Relaxed crystal structures

Ca3Pu2As3 (P63/mcm), relaxed in PBE:
{"group": "P6_3/mcm", "cell": {"a": 8.831, "c": 6.145}, "sites": [["Pu", "4d", "1/3", "2/3", 0], ["Ca", "6g", 0.2734, 0, 0.25], ["As", "6g", 0.6276, 0, 0.25]]}
